Relaxed surfaces of Sc2Pt5Al (Pbam)

Miller indices refer to the conventional cell with roughly a = 5.6 Å, b = 11.2 Å, c = 4.1 Å. A slab's termination, or an adsorbate's site, needn't be the most stable one. Unless it was free, the lattice is the bulk crystal's, which may come from another functional.

A (201) slab (10 Al, 50 Pt and 20 Sc atoms), relaxed in r2SCAN:
80
Lattice="9.8792 0 0 0 11.11 0 0 0 24.6497" pbc="T T F"
Sc 7.147 1.572 7.361
Sc 2.208 3.983 7.361
Pt 9.613 2.715 7.521
Pt 4.674 2.84 7.521
Pt 2.325 1.223 7.593
Pt 7.265 4.332 7.593
Pt 4.923 0.034 7.809
Al 9.872 0.048 7.754
Al 4.932 5.507 7.754
Pt 9.862 5.521 7.809
Sc 7.581 7.108 7.867
Sc 2.642 9.557 7.867
Pt 2.597 6.712 7.977
Pt 5.044 8.197 7.975
Pt 0.104 8.468 7.975
Pt 7.537 9.953 7.977
Sc 3.808 1.55 9.731
Sc 8.747 4.005 9.731
Pt 8.733 1.179 9.797
Pt 6.311 2.683 9.781
Pt 1.371 2.872 9.781
Pt 3.794 4.376 9.797
Al 1.478 5.578 9.976
Pt 6.429 5.583 10.039
Pt 1.489 11.082 10.039
Al 6.418 11.087 9.976
Sc 4.136 7.112 10.227
Sc 9.076 9.553 10.227
Pt 9.02 6.768 10.291
Pt 1.658 8.266 10.272
Pt 6.598 8.399 10.272
Pt 4.081 9.897 10.291
Pt 5.39 1.178 12.072
Sc 0.418 1.555 12.056
Pt 2.913 2.712 12.084
Pt 7.852 2.843 12.084
Sc 5.357 4 12.056
Pt 0.451 4.377 12.072
Al 3.061 0 12.325
Pt 8.001 0 12.325
Pt 3.061 5.555 12.325
Al 8.001 5.555 12.325
Pt 5.672 6.733 12.578
Sc 0.765 7.11 12.593
Pt 8.149 8.267 12.566
Pt 3.21 8.398 12.566
Sc 5.705 9.555 12.593
Pt 0.732 9.932 12.578
Pt 2.042 1.213 14.358
Sc 6.926 1.557 14.423
Pt 9.404 2.711 14.377
Pt 4.464 2.844 14.377
Sc 1.986 3.998 14.423
Pt 6.981 4.342 14.358
Pt 4.633 0.028 14.61
Pt 9.573 5.527 14.61
Al 9.584 0.023 14.673
Al 4.644 5.532 14.673
Pt 2.329 6.734 14.853
Sc 7.254 7.105 14.918
Pt 4.751 8.238 14.869
Pt 9.691 8.427 14.869
Sc 2.315 9.56 14.918
Pt 7.268 9.931 14.853
Pt 8.465 1.157 16.673
Pt 6.018 2.642 16.674
Pt 1.079 2.913 16.674
Pt 3.525 4.398 16.673
Sc 3.481 1.553 16.783
Sc 8.42 4.002 16.783
Pt 6.139 5.589 16.841
Pt 1.2 11.076 16.841
Al 1.19 5.603 16.896
Al 6.13 11.062 16.896
Pt 8.736 6.778 17.057
Pt 1.449 8.27 17.129
Pt 6.388 8.395 17.129
Pt 3.797 9.887 17.057
Sc 3.914 7.127 17.288
Sc 8.854 9.538 17.288

A (041) slab (10 Al, 50 Pt and 20 Sc atoms), relaxed in r2SCAN:
80
Lattice="5.5878 0 0 0 19.7213 0 0 0 24.4315" pbc="T T F"
Sc 3.787 5.695 7.427
Sc 4.595 15.555 7.427
Pt 3.917 0.83 7.569
Sc 1.079 0.986 7.636
Pt 4.464 10.69 7.569
Sc 1.714 10.847 7.636
Pt 2.488 3.284 7.654
Pt 5.258 3.4 7.741
Pt 2.74 8.243 7.662
Al 5.531 8.313 7.685
Pt 0.306 13.145 7.654
Pt 3.124 13.26 7.741
Pt 0.054 18.103 7.662
Al 2.851 18.174 7.685
Pt 1.025 5.936 7.834
Pt 1.769 15.797 7.834
Sc 3.84 2.304 9.744
Sc 4.542 12.164 9.744
Pt 4.497 7.191 9.771
Pt 3.885 17.051 9.771
Al 0.017 4.834 9.893
Pt 2.825 4.877 9.926
Pt 0.347 9.734 9.879
Al 2.777 14.694 9.893
Pt 5.557 14.738 9.926
Pt 2.446 19.595 9.879
Sc 1.738 7.409 10.01
Pt 3.115 9.828 10.004
Sc 1.056 17.27 10.01
Pt 5.267 19.689 10.004
Pt 1.099 2.463 10.126
Pt 1.695 12.323 10.126
Pt 4.515 3.808 12.032
Pt 3.867 13.669 12.032
Pt 0.319 6.327 12.145
Sc 4.542 8.747 12.086
Pt 2.475 16.187 12.145
Sc 3.84 18.608 12.086
Al 0 1.447 12.216
Pt 2.794 1.447 12.216
Pt 0 11.307 12.216
Al 2.794 11.307 12.216
Sc 1.748 4.006 12.345
Pt 3.113 6.427 12.286
Sc 1.046 13.867 12.345
Pt 5.269 16.288 12.286
Pt 1.721 8.946 12.399
Pt 1.073 18.806 12.399
Pt 4.489 0.43 14.305
Pt 3.893 10.291 14.305
Pt 0.321 2.926 14.427
Sc 4.532 5.345 14.421
Pt 2.473 12.786 14.427
Sc 3.85 15.205 14.421
Pt 0.031 7.877 14.506
Al 2.811 7.92 14.539
Pt 2.763 17.737 14.506
Al 5.57 17.781 14.539
Pt 3.141 3.02 14.552
Pt 5.24 12.88 14.552
Sc 1.748 0.589 14.687
Pt 1.703 5.563 14.66
Sc 1.046 10.45 14.687
Pt 1.091 15.424 14.66
Pt 3.819 6.817 16.597
Pt 4.563 16.678 16.597
Al 2.737 4.44 16.746
Pt 2.464 9.354 16.69
Al 0.057 14.301 16.746
Pt 0.33 19.215 16.69
Sc 4.508 1.907 16.795
Pt 5.534 4.511 16.769
Pt 5.282 9.47 16.778
Sc 3.873 11.768 16.795
Pt 2.848 14.372 16.769
Pt 3.1 19.33 16.778
Pt 1.67 2.063 16.863
Pt 1.123 11.924 16.863
Sc 0.993 7.059 17.005
Sc 1.801 16.92 17.005

A (031) slab (8 Al, 40 Pt and 16 Sc atoms), relaxed in r2SCAN with the first 24 atoms held:
64
Lattice="5.5878 0 0 0 16.5159 0 0 0 25.6459" pbc="T T F"
Pt 2.509 10.792 10.813
Pt 5.302 10.905 10.937
Pt 3.903 8.264 11.06
Sc 1.073 8.524 11.345
Pt 0 5.966 11.56
Al 2.794 5.966 11.56
Sc 4.514 3.409 11.775
Pt 1.685 3.669 12.061
Pt 0.285 1.027 12.183
Pt 3.079 1.14 12.307
Pt 4.479 15.015 12.43
Sc 1.72 15.275 12.715
Al 0 12.717 12.93
Pt 2.794 12.717 12.93
Sc 3.867 10.16 13.145
Pt 1.109 10.419 13.431
Pt 2.509 7.778 13.553
Pt 5.302 7.891 13.678
Pt 3.903 5.25 13.8
Sc 1.073 5.51 14.086
Pt 0 2.952 14.3
Al 2.794 2.952 14.3
Sc 4.514 0.395 14.515
Pt 1.685 0.654 14.801
Pt 2.728 2.194 7.634
Sc 3.812 16.254 7.648
Al 0.084 2.342 7.651
Pt 1.016 16.474 8.022
Pt 2.521 13.866 8.166
Pt 5.283 13.965 8.248
Pt 3.951 11.408 8.41
Sc 1.114 11.589 8.458
Al 2.844 9.079 8.85
Pt 0.111 9.015 8.871
Sc 4.641 6.471 8.966
Pt 1.812 6.731 9.341
Pt 0.405 4.132 9.405
Pt 3.175 4.275 9.524
Pt 4.513 1.55 9.743
Sc 1.756 1.812 9.98
Al 0.003 15.726 10.191
Pt 2.83 15.764 10.202
Sc 3.863 13.184 10.365
Pt 1.125 13.411 10.725
Pt 0.31 14.515 14.916
Pt 3.135 14.626 15.016
Pt 4.494 11.994 15.136
Sc 1.753 12.238 15.482
Al 0.042 9.637 15.597
Pt 2.725 9.624 15.642
Sc 3.87 7.085 16.12
Pt 2.452 4.686 16.254
Pt 5.296 4.809 16.333
Pt 1.099 7.283 16.253
Pt 3.808 2.179 16.498
Sc 0.987 2.461 16.874
Al 2.756 16.357 16.989
Pt 5.504 16.436 16.979
Sc 4.495 13.876 17.393
Pt 1.683 14.049 17.427
Pt 0.343 11.558 17.614
Pt 4.522 9.192 17.727
Pt 3.084 11.594 17.691
Sc 1.708 9.217 18.099

A (100) slab (4 Al, 20 Pt and 8 Sc atoms), relaxed in r2SCAN:
32
Lattice="4.0735 0 0 0 11.11 0 0 0 25.5001" pbc="T T F"
Sc 0 1.509 7.634
Pt 0 4.352 7.79
Pt 2.037 8.302 8.319
Al 2.037 5.669 8.48
Pt 2.037 11.102 8.633
Pt 2.037 2.739 8.836
Sc 0 9.507 9.437
Pt 0 6.729 9.63
Pt 0 1.191 10.322
Sc 0 4.012 10.315
Pt 2.037 8.407 11.054
Al 2.037 11.106 11.342
Pt 2.037 5.559 11.357
Pt 2.037 2.729 11.701
Sc 0 7.123 12.365
Pt 0 9.956 12.399
Sc 0 1.568 13.135
Pt 0 4.401 13.101
Pt 2.037 8.284 13.799
Pt 2.037 0.004 14.144
Al 2.037 5.551 14.158
Pt 2.037 2.852 14.446
Pt 0 6.746 15.178
Sc 0 9.567 15.185
Pt 0 1.174 15.87
Sc 0 3.952 16.063
Pt 2.037 8.294 16.664
Pt 2.037 5.547 16.867
Al 2.037 0.114 17.02
Pt 2.037 2.747 17.181
Pt 0 9.907 17.71
Sc 0 7.063 17.867

A (031) slab (16 Al, 80 Pt and 32 Sc atoms), relaxed in r2SCAN:
128
Lattice="5.5878 0 0 0 33.0318 0 0 0 25.8608" pbc="T T F"
Pt 2.727 2.178 7.67
Al 0.097 2.308 7.672
Sc 3.907 16.227 7.73
Sc 3.816 32.765 7.69
Pt 2.525 13.855 8.146
Pt 1.088 16.257 8.119
Pt 1.024 32.979 8.081
Pt 5.265 13.89 8.221
Pt 2.508 30.399 8.221
Pt 5.272 30.491 8.304
Pt 3.923 11.402 8.402
Sc 1.111 11.57 8.435
Pt 3.926 27.953 8.461
Sc 1.093 28.125 8.502
Pt 0.086 9.011 8.807
Al 2.865 9.081 8.824
Sc 4.647 6.457 8.913
Pt 0.075 25.562 8.891
Al 2.848 25.633 8.893
Sc 4.616 23.027 9.008
Pt 1.815 6.73 9.258
Pt 0.433 4.128 9.372
Pt 1.793 23.294 9.357
Pt 3.191 4.279 9.463
Pt 0.32 20.677 9.498
Pt 4.52 18.178 9.555
Pt 3.145 20.793 9.572
Sc 1.744 18.386 9.707
Pt 4.534 1.545 9.782
Sc 1.771 1.826 10.042
Pt 2.903 15.834 10.19
Al 5.565 15.827 10.249
Al 0.008 32.254 10.255
Pt 2.844 32.298 10.261
Sc 3.847 13.213 10.354
Sc 3.85 29.722 10.424
Pt 1.103 13.461 10.691
Pt 2.454 10.808 10.8
Pt 1.114 29.944 10.778
Pt 5.274 10.92 10.902
Pt 2.449 27.331 10.87
Pt 3.896 8.24 11.038
Pt 5.271 27.445 10.985
Pt 3.883 24.788 11.107
Sc 1.062 8.514 11.225
Sc 1.057 25.034 11.339
Al 2.751 5.941 11.48
Pt 0.011 5.975 11.505
Pt 0.002 22.526 11.58
Al 2.775 22.483 11.559
Sc 4.551 3.467 11.703
Sc 4.54 19.963 11.692
Pt 1.723 3.672 12.149
Pt 0.352 17.584 12.119
Pt 1.705 20.181 12.094
Pt 3.123 17.705 12.25
Pt 0.31 1.059 12.254
Pt 3.117 1.175 12.374
Pt 4.508 15.038 12.429
Pt 4.506 31.558 12.499
Sc 1.752 15.299 12.681
Sc 1.742 31.804 12.759
Al 0.008 12.715 12.883
Pt 2.789 12.717 12.888
Pt 2.799 29.233 12.973
Al 5.58 29.235 12.978
Sc 3.846 10.146 13.102
Sc 3.836 26.651 13.18
Pt 1.082 10.392 13.361
Pt 1.079 26.912 13.431
Pt 2.471 7.744 13.486
Pt 5.278 7.859 13.607
Pt 2.465 24.246 13.611
Pt 3.865 5.247 13.712
Pt 5.236 24.367 13.742
Pt 3.883 21.77 13.767
Sc 1.036 5.452 14.158
Sc 1.047 21.988 14.169
Pt 5.585 19.424 14.281
Al 2.813 19.467 14.302
Pt 5.577 2.943 14.356
Al 2.837 2.978 14.381
Sc 4.531 16.916 14.522
Sc 4.525 0.405 14.636
Pt 1.692 0.678 14.822
Pt 1.705 17.163 14.754
Pt 0.317 14.506 14.876
Pt 3.139 14.619 14.99
Pt 0.313 31.031 14.959
Pt 4.474 12.007 15.083
Pt 3.134 31.142 15.061
Pt 4.485 28.489 15.17
Sc 1.738 12.229 15.437
Sc 1.741 28.737 15.507
Pt 2.744 9.652 15.6
Al 5.58 9.697 15.605
Al 0.023 26.124 15.612
Pt 2.685 26.116 15.67
Sc 3.817 7.093 15.819
Pt 1.054 7.374 16.079
Sc 3.844 23.565 16.153
Pt 2.443 21.158 16.289
Pt 1.068 23.772 16.306
Pt 2.397 4.64 16.397
Pt 5.268 21.274 16.363
Pt 5.154 4.79 16.489
Pt 3.794 18.656 16.504
Pt 3.773 2.189 16.603
Sc 0.941 2.461 16.947
Sc 0.972 18.923 16.852
Al 2.74 16.318 16.967
Pt 5.513 16.388 16.97
Al 2.723 32.869 17.036
Pt 5.502 32.939 17.054
Sc 4.495 13.826 17.359
Pt 1.662 13.997 17.4
Sc 4.477 30.381 17.426
Pt 1.664 30.549 17.459
Pt 0.316 11.46 17.557
Pt 3.08 11.551 17.64
Pt 0.323 28.061 17.639
Pt 4.5 25.693 17.742
Pt 3.063 28.096 17.714
Pt 4.563 8.971 17.78
Sc 1.681 25.724 18.131
Al 5.491 6.611 18.189
Pt 2.86 6.74 18.191
Sc 1.772 9.186 18.171
